Relaxed surfaces of ZnMg31O32 (P4/mmm)

Miller indices refer to the conventional cell with roughly a = 11.9 Å, c = 4.2 Å. A slab's termination, or an adsorbate's site, needn't be the most stable one. Unless it was free, the lattice is the bulk crystal's, which may come from another functional.

A (110) slab (62 Mg, 64 O and 2 Zn atoms), relaxed in r2SCAN with the first 64 atoms held:
128
Lattice="4.2065 0 0 0 16.8273 0 0 0 29.0469" pbc="T T F"
Mg 0 0 11.378
O 2.103 0 11.372
O 0 2.104 11.368
Mg 2.103 2.103 11.367
Mg 0 4.207 11.367
O 2.103 4.207 11.367
O 0 6.309 11.366
Mg 2.103 6.311 11.367
Mg 0 8.414 11.356
O 2.103 8.414 11.362
O 0 10.518 11.366
Mg 2.103 10.517 11.367
Mg 0 12.621 11.367
O 2.103 12.621 11.367
O 0 14.723 11.368
Mg 2.103 14.724 11.367
O 0 8.414 13.442
O 0 0 13.473
Mg 2.103 0 13.472
Mg 0 2.104 13.47
O 2.103 2.103 13.471
O 0 4.206 13.469
Mg 2.103 4.207 13.471
Mg 0 6.312 13.472
O 2.103 6.313 13.473
Mg 2.103 8.414 13.469
Mg 0 10.515 13.472
O 2.103 10.514 13.473
O 0 12.621 13.469
Mg 2.103 12.621 13.471
Mg 0 14.723 13.47
O 2.103 14.724 13.471
Mg 0 0 15.574
O 2.103 0 15.574
O 0 2.101 15.574
Mg 2.103 2.102 15.574
Mg 0 4.196 15.574
O 2.103 4.202 15.574
O 0 6.282 15.574
Mg 2.103 6.309 15.574
Zn 0 8.414 15.574
O 2.103 8.414 15.574
O 0 10.545 15.574
Mg 2.103 10.518 15.574
Mg 0 12.632 15.574
O 2.103 12.625 15.574
O 0 14.726 15.574
Mg 2.103 14.726 15.574
O 0 0 17.675
Mg 2.103 0 17.675
Mg 0 2.104 17.678
O 2.103 2.103 17.677
O 0 4.206 17.678
Mg 2.103 4.207 17.677
Mg 0 6.312 17.675
O 2.103 6.313 17.674
O 0 8.414 17.705
Mg 2.103 8.414 17.678
Mg 0 10.515 17.675
O 2.103 10.514 17.674
O 0 12.621 17.678
Mg 2.103 12.621 17.677
Mg 0 14.723 17.678
O 2.103 14.724 17.677
O 2.103 0 7.14
O 0 2.111 7.138
O 2.103 4.206 7.138
O 0 6.312 7.14
O 2.103 8.414 7.14
O 0 10.516 7.14
O 2.103 12.621 7.138
O 0 14.716 7.138
Zn 0 0 7.172
Mg 2.103 2.096 7.174
Mg 0 4.215 7.182
Mg 2.103 6.311 7.183
Mg 0 8.414 7.182
Mg 2.103 10.516 7.183
Mg 0 12.612 7.182
Mg 2.103 14.731 7.174
O 0 0 9.299
Mg 2.103 0 9.261
Mg 0 2.096 9.258
O 2.103 2.1 9.262
O 0 4.205 9.265
Mg 2.103 4.203 9.259
Mg 0 6.309 9.261
O 2.103 6.309 9.266
O 0 8.414 9.265
Mg 2.103 8.414 9.258
Mg 0 10.519 9.261
O 2.103 10.518 9.266
O 0 12.622 9.265
Mg 2.103 12.624 9.259
Mg 0 14.731 9.258
O 2.103 14.727 9.262
Mg 0 0 19.781
O 2.103 0 19.775
O 0 2.103 19.775
Mg 2.103 2.103 19.782
Mg 0 4.207 19.783
O 2.103 4.207 19.775
O 0 6.309 19.778
Mg 2.103 6.311 19.784
Mg 0 8.414 19.796
O 2.103 8.414 19.782
O 0 10.518 19.778
Mg 2.103 10.516 19.784
Mg 0 12.62 19.783
O 2.103 12.62 19.775
O 0 14.724 19.775
Mg 2.103 14.724 19.782
O 0 0 21.902
Mg 2.103 0 21.858
Mg 0 2.103 21.859
O 2.103 2.103 21.902
O 0 4.206 21.903
Mg 2.103 4.206 21.86
Mg 0 6.308 21.862
O 2.103 6.309 21.905
O 0 8.414 21.909
Mg 2.103 8.414 21.865
Mg 0 10.52 21.862
O 2.103 10.518 21.905
O 0 12.622 21.903
Mg 2.103 12.622 21.86
Mg 0 14.725 21.859
O 2.103 14.724 21.902

A (110) slab (62 Mg, 64 O and 2 Zn atoms), relaxed in r2SCAN with the first 64 atoms held:
128
Lattice="4.2065 0 0 0 16.8273 0 0 0 29.0832" pbc="T T F"
Zn 0 0 11.378
O 2.103 0 11.378
O 0 2.132 11.378
Mg 2.103 2.104 11.378
Mg 0 4.218 11.378
O 2.103 4.212 11.378
O 0 6.313 11.378
Mg 2.103 6.312 11.378
Mg 0 8.414 11.378
O 2.103 8.414 11.378
O 0 10.515 11.378
Mg 2.103 10.515 11.378
Mg 0 12.609 11.378
O 2.103 12.616 11.378
O 0 14.696 11.378
Mg 2.103 14.723 11.378
O 0 0 13.509
Mg 2.103 0 13.482
Mg 0 2.102 13.479
O 2.103 2.1 13.478
O 0 4.208 13.482
Mg 2.103 4.207 13.481
Mg 0 6.31 13.482
O 2.103 6.311 13.481
O 0 8.414 13.479
Mg 2.103 8.414 13.48
Mg 0 10.518 13.482
O 2.103 10.517 13.481
O 0 12.62 13.482
Mg 2.103 12.62 13.481
Mg 0 14.726 13.479
O 2.103 14.727 13.478
Mg 0 0 15.596
O 2.103 0 15.589
O 0 2.104 15.586
Mg 2.103 2.103 15.585
Mg 0 4.207 15.585
O 2.103 4.207 15.585
O 0 6.309 15.584
Mg 2.103 6.311 15.585
Mg 0 8.414 15.574
O 2.103 8.414 15.58
O 0 10.518 15.584
Mg 2.103 10.517 15.585
Mg 0 12.621 15.585
O 2.103 12.621 15.585
O 0 14.723 15.586
Mg 2.103 14.724 15.585
O 0 0 17.691
Mg 2.103 0 17.69
Mg 0 2.104 17.688
O 2.103 2.103 17.689
O 0 4.206 17.687
Mg 2.103 4.207 17.689
Mg 0 6.312 17.69
O 2.103 6.313 17.691
O 0 8.414 17.66
Mg 2.103 8.414 17.687
Mg 0 10.515 17.69
O 2.103 10.514 17.691
O 0 12.621 17.687
Mg 2.103 12.621 17.689
Mg 0 14.723 17.688
O 2.103 14.724 17.689
O 2.103 0 7.141
O 0 2.105 7.149
O 0 14.722 7.149
Mg 0 0 7.175
Mg 2.103 2.104 7.194
Mg 0 4.207 7.195
O 2.103 4.207 7.153
O 0 6.311 7.152
Mg 2.103 6.31 7.196
Mg 0 8.414 7.194
O 2.103 8.414 7.152
O 0 10.516 7.152
Mg 2.103 10.517 7.196
Mg 0 12.62 7.195
O 2.103 12.62 7.153
Mg 2.103 14.723 7.194
O 0 0 9.248
Mg 2.103 0 9.268
Mg 0 2.101 9.273
O 2.103 2.1 9.281
O 0 4.208 9.278
Mg 2.103 4.207 9.273
Mg 0 6.312 9.271
O 2.103 6.311 9.279
O 0 8.414 9.279
Mg 2.103 8.414 9.272
Mg 0 10.516 9.271
O 2.103 10.516 9.279
O 0 12.619 9.278
Mg 2.103 12.62 9.273
Mg 0 14.726 9.273
O 2.103 14.727 9.281
Mg 0 0 19.795
O 2.103 0 19.788
O 0 2.1 19.788
Mg 2.103 2.101 19.794
Mg 0 4.195 19.794
O 2.103 4.201 19.787
O 0 6.282 19.788
Mg 2.103 6.309 19.793
Zn 0 8.414 19.81
O 2.103 8.414 19.789
O 0 10.546 19.788
Mg 2.103 10.518 19.793
Mg 0 12.633 19.794
O 2.103 12.626 19.787
O 0 14.727 19.788
Mg 2.103 14.727 19.794
O 0 0 21.916
Mg 2.103 0 21.872
Mg 0 2.102 21.874
O 2.103 2.102 21.915
O 0 4.204 21.917
Mg 2.103 4.205 21.869
Mg 0 6.309 21.869
O 2.103 6.312 21.906
Mg 2.103 8.414 21.875
Mg 0 10.519 21.869
O 2.103 10.515 21.906
O 0 12.623 21.917
Mg 2.103 12.622 21.869
Mg 0 14.726 21.874
O 2.103 14.725 21.915
O 0 8.414 21.964

A (001) slab (93 Mg, 96 O and 3 Zn atoms), relaxed in r2SCAN with the first 64 atoms held:
192
Lattice="11.8987 0 0 0 11.8987 0 0 0 24.8363" pbc="T T F"
Zn 0 0 11.367
Mg 2.972 0 11.367
Mg 5.949 0 11.367
Mg 8.927 0 11.367
O 1.507 1.507 11.367
O 4.463 1.487 11.367
O 7.435 1.487 11.367
O 10.391 1.507 11.367
Mg 0 2.972 11.367
Mg 2.983 2.983 11.367
Mg 5.949 2.974 11.367
Mg 8.916 2.983 11.367
O 1.487 4.463 11.367
O 4.464 4.464 11.367
O 7.435 4.464 11.367
O 10.411 4.463 11.367
Mg 0 5.949 11.367
Mg 2.974 5.949 11.367
Mg 5.949 5.949 11.367
Mg 8.925 5.949 11.367
O 1.487 7.435 11.367
O 4.464 7.435 11.367
O 7.435 7.435 11.367
O 10.411 7.435 11.367
Mg 0 8.927 11.367
Mg 2.983 8.916 11.367
Mg 5.949 8.925 11.367
Mg 8.916 8.916 11.367
O 1.507 10.391 11.367
O 4.463 10.411 11.367
O 7.435 10.411 11.367
O 10.391 10.391 11.367
O 0 0 13.47
O 2.97 0 13.47
O 5.949 0 13.47
O 8.928 0 13.47
Mg 1.488 1.488 13.47
Mg 4.462 1.488 13.47
Mg 7.437 1.488 13.47
Mg 10.411 1.488 13.47
O 0 2.97 13.47
O 2.978 2.978 13.47
O 5.949 2.975 13.47
O 8.921 2.978 13.47
Mg 1.488 4.462 13.47
Mg 4.463 4.463 13.47
Mg 7.435 4.463 13.47
Mg 10.411 4.462 13.47
O 0 5.949 13.47
O 2.975 5.949 13.47
O 5.949 5.949 13.47
O 8.923 5.949 13.47
Mg 1.488 7.437 13.47
Mg 4.463 7.435 13.47
Mg 7.435 7.435 13.47
Mg 10.411 7.437 13.47
O 0 8.928 13.47
O 2.978 8.921 13.47
O 5.949 8.923 13.47
O 8.921 8.921 13.47
Mg 1.488 10.411 13.47
Mg 4.462 10.411 13.47
Mg 7.437 10.411 13.47
Mg 10.411 10.411 13.47
O 1.496 1.496 7.136
O 4.462 1.488 7.14
O 7.437 1.488 7.14
O 10.403 1.496 7.136
O 1.488 4.462 7.14
O 4.464 4.464 7.14
O 7.435 4.464 7.14
O 10.411 4.462 7.14
O 1.488 7.437 7.14
O 4.464 7.435 7.14
O 7.435 7.435 7.14
O 10.411 7.437 7.14
O 1.496 10.403 7.136
O 4.462 10.411 7.14
O 7.437 10.411 7.14
O 10.403 10.403 7.136
Zn 0 0 7.152
Mg 2.969 0 7.179
Mg 5.949 0 7.184
Mg 8.93 0 7.179
Mg 0 2.969 7.179
Mg 2.982 2.982 7.183
Mg 5.949 2.974 7.184
Mg 8.916 2.982 7.183
Mg 0 5.949 7.184
Mg 2.974 5.949 7.184
Mg 5.949 5.949 7.182
Mg 8.925 5.949 7.184
Mg 0 8.93 7.179
Mg 2.982 8.916 7.183
Mg 5.949 8.925 7.184
Mg 8.916 8.916 7.183
O 0 0 9.271
O 2.97 0 9.266
O 5.949 0 9.267
O 8.928 0 9.266
Mg 1.483 1.483 9.26
Mg 4.46 1.487 9.26
Mg 7.438 1.487 9.26
Mg 10.415 1.483 9.26
O 0 2.97 9.266
O 2.976 2.976 9.265
O 5.949 2.975 9.267
O 8.922 2.976 9.265
Mg 1.487 4.46 9.26
Mg 4.463 4.463 9.26
Mg 7.436 4.463 9.26
Mg 10.412 4.46 9.26
O 0 5.949 9.267
O 2.975 5.949 9.267
O 5.949 5.949 9.267
O 8.923 5.949 9.267
Mg 1.487 7.438 9.26
Mg 4.463 7.436 9.26
Mg 7.436 7.436 9.26
Mg 10.412 7.438 9.26
O 0 8.928 9.266
O 2.976 8.922 9.265
O 5.949 8.923 9.267
O 8.922 8.922 9.265
Mg 1.483 10.415 9.26
Mg 4.46 10.412 9.26
Mg 7.438 10.412 9.26
Mg 10.415 10.415 9.26
Zn 0 0 15.604
Mg 2.972 0 15.575
Mg 5.949 0 15.574
Mg 8.926 0 15.575
O 1.506 1.506 15.571
O 4.464 1.488 15.568
O 7.435 1.488 15.568
O 10.392 1.506 15.571
Mg 0 2.972 15.575
Mg 2.983 2.983 15.575
Mg 5.949 2.974 15.575
Mg 8.916 2.983 15.575
O 1.488 4.464 15.568
O 4.464 4.464 15.57
O 7.435 4.464 15.57
O 10.411 4.464 15.568
Mg 0 5.949 15.574
Mg 2.974 5.949 15.575
Mg 5.949 5.949 15.577
Mg 8.924 5.949 15.575
O 1.488 7.435 15.568
O 4.464 7.435 15.57
O 7.435 7.435 15.57
O 10.411 7.435 15.568
Mg 0 8.926 15.575
Mg 2.983 8.916 15.575
Mg 5.949 8.924 15.575
Mg 8.916 8.916 15.575
O 1.506 10.392 15.571
O 4.464 10.411 15.568
O 7.435 10.411 15.568
O 10.392 10.392 15.571
O 0 0 17.741
O 2.973 0 17.692
O 5.949 0 17.696
O 8.926 0 17.692
Mg 1.49 1.49 17.653
Mg 4.462 1.488 17.651
Mg 7.436 1.488 17.651
Mg 10.409 1.49 17.653
O 0 2.973 17.692
O 2.977 2.977 17.698
O 5.949 2.975 17.695
O 8.922 2.977 17.698
Mg 1.488 4.462 17.651
Mg 4.463 4.463 17.655
Mg 7.436 4.463 17.655
Mg 10.411 4.462 17.651
O 0 5.949 17.696
O 2.975 5.949 17.695
O 5.949 5.949 17.698
O 8.924 5.949 17.695
Mg 1.488 7.436 17.651
Mg 4.463 7.436 17.655
Mg 7.436 7.436 17.655
Mg 10.411 7.436 17.651
O 0 8.926 17.692
O 2.977 8.922 17.698
O 5.949 8.924 17.695
O 8.922 8.922 17.698
Mg 1.49 10.409 17.653
Mg 4.462 10.411 17.651
Mg 7.436 10.411 17.651
Mg 10.409 10.409 17.653
